Relaxed surfaces of Cu2TiIn (Fm-3m)

Miller indices refer to the conventional cell with roughly a = 6.2 Å. A slab's termination, or an adsorbate's site, needn't be the most stable one. Unless it was free, the lattice is the bulk crystal's, which may come from another functional.

A (110) slab (8 Cu, 4 In and 4 Ti atoms), relaxed in RPBE:
16
Lattice="4.4741 0 0 0 6.3273 0 0 0 21.4111" pbc="T T F"
In 0 3.164 7.024
Ti 0 0 7.441
Cu 2.237 1.447 7.405
Cu 2.237 4.88 7.405
Cu 0 1.665 9.435
Cu 0 4.663 9.435
Ti 2.237 3.164 9.627
In 2.237 0 9.69
In 0 3.164 11.721
Ti 0 0 11.784
Cu 2.237 1.499 11.976
Cu 2.237 4.828 11.976
Cu 0 1.717 14.006
Ti 2.237 3.164 13.97
Cu 0 4.61 14.006
In 2.237 0 14.387

A (110) slab with H added as an adsorbate (16 Cu, 1 H, 8 In and 8 Ti atoms), relaxed in RPBE with the first 16 atoms held:
33
Lattice="4.4741 6.3273 0 -4.4741 6.3273 0 0 0 21.4111" pbc="T T F"
In 0 3.164 5.774
In 0 9.491 5.774
Ti 0 0 6.191
Cu -2.237 4.88 6.155
Cu 2.237 4.88 6.155
Ti 0 6.327 6.191
Cu -2.237 7.774 6.155
Cu 2.237 7.774 6.155
Cu 0 1.665 8.185
Cu 0 4.663 8.185
Cu 0 7.992 8.185
Cu 0 10.99 8.185
Ti -2.237 3.164 8.377
Ti 2.237 3.164 8.377
In -2.237 6.327 8.44
In 2.237 6.327 8.44
In 0 3.164 10.46
Ti 0 6.348 10.502
In 0 9.491 10.479
Ti 0 12.634 10.502
Cu -2.224 4.829 10.755
Cu 2.224 4.829 10.755
Cu -2.25 7.826 10.755
Cu 2.25 7.826 10.755
Cu 0 1.547 12.704
Cu 0 4.78 12.704
Ti -2.182 3.164 12.752
Ti 2.182 3.164 12.752
Cu 0 8.079 12.774
Cu 0 10.903 12.774
In -2.237 6.327 13.183
In 2.237 6.327 13.183
H 0 3.164 13.51

A (110) slab with OH added as an adsorbate (16 Cu, 1 H, 8 In, 1 O and 8 Ti atoms), relaxed in RPBE with the first 16 atoms held:
34
Lattice="4.4741 6.3273 0 -4.4741 6.3273 0 0 0 21.4111" pbc="T T F"
In 0 3.164 5.774
In 0 9.491 5.774
Ti 0 0 6.191
Cu -2.237 4.88 6.155
Cu 2.237 4.88 6.155
Ti 0 6.327 6.191
Cu -2.237 7.774 6.155
Cu 2.237 7.774 6.155
Cu 0 1.665 8.185
Cu 0 4.663 8.185
Cu 0 7.992 8.185
Cu 0 10.99 8.185
Ti -2.237 3.164 8.377
Ti 2.237 3.164 8.377
In -2.237 6.327 8.44
In 2.237 6.327 8.44
Ti 0 0 10.525
In -0.029 3.164 10.468
Ti 0 6.327 10.525
In 0.029 9.491 10.468
Cu 2.237 4.778 10.642
Cu -2.237 7.878 10.642
Cu -2.237 4.795 10.836
Cu 2.237 7.858 10.829
Cu -0.034 1.679 12.699
Ti 2.237 3.164 12.677
Cu -0.033 4.651 12.697
Cu 0.034 8.006 12.699
Cu 0.033 10.978 12.697
In 2.237 6.196 13.068
In -2.237 6.463 13.068
Ti -2.237 3.168 13.164
O -2.237 3.193 14.952
H -2.237 3.343 15.903

A (110) slab with OH added as an adsorbate (16 Cu, 1 H, 8 In, 1 O and 8 Ti atoms), relaxed in RPBE with the first 16 atoms held:
34
Lattice="4.4741 6.3273 0 -4.4741 6.3273 0 0 0 21.4111" pbc="T T F"
In 0 3.164 5.774
In 0 9.491 5.774
Ti 0 0 6.191
Cu -2.237 4.88 6.155
Cu 2.237 4.88 6.155
Ti 0 6.327 6.191
Cu -2.237 7.774 6.155
Cu 2.237 7.774 6.155
Cu 0 1.665 8.185
Cu 0 4.663 8.185
Cu 0 7.992 8.185
Cu 0 10.99 8.185
Ti -2.237 3.164 8.377
Ti 2.237 3.164 8.377
In -2.237 6.327 8.44
In 2.237 6.327 8.44
Ti 0 6.396 10.427
Ti 0 12.585 10.428
In 0 3.163 10.458
In 0 9.491 10.517
Cu -2.204 4.837 10.803
Cu 2.204 4.837 10.803
Cu -2.27 7.82 10.8
Cu 2.27 7.82 10.8
Cu 0 1.302 12.547
Cu 0 5.018 12.545
Ti -2.066 3.161 12.818
Ti 2.066 3.161 12.818
Cu 0 8.095 12.811
Cu 0 10.893 12.806
In -2.233 6.331 13.238
In 2.233 6.331 13.238
O 0 3.164 13.789
H 0 3.164 14.765

A (110) slab (16 Cu, 8 In and 8 Ti atoms), relaxed in RPBE with the first 16 atoms held:
32
Lattice="4.4741 6.3273 0 -4.4741 6.3273 0 0 0 21.4111" pbc="T T F"
In 0 3.164 5.774
In 0 9.491 5.774
Ti 0 0 6.191
Cu -2.237 4.88 6.155
Cu 2.237 4.88 6.155
Ti 0 6.327 6.191
Cu -2.237 7.774 6.155
Cu 2.237 7.774 6.155
Cu 0 1.665 8.185
Cu 0 4.663 8.185
Cu 0 7.992 8.185
Cu 0 10.99 8.185
Ti -2.237 3.164 8.377
Ti 2.237 3.164 8.377
In -2.237 6.327 8.44
In 2.237 6.327 8.44
Ti 0 0 10.528
In -0.005 3.164 10.477
Ti 0 6.328 10.528
In 0.005 9.491 10.477
Cu -2.237 4.829 10.732
Cu 2.237 4.826 10.729
Cu -2.237 7.829 10.73
Cu 2.237 7.826 10.733
Ti -2.237 3.164 12.726
Ti 2.237 3.165 12.728
Cu 0.001 1.712 12.757
Cu 0.001 4.616 12.757
Cu -0.001 8.039 12.757
Cu -0.001 10.944 12.757
In -2.237 6.331 13.141
In 2.237 6.324 13.141
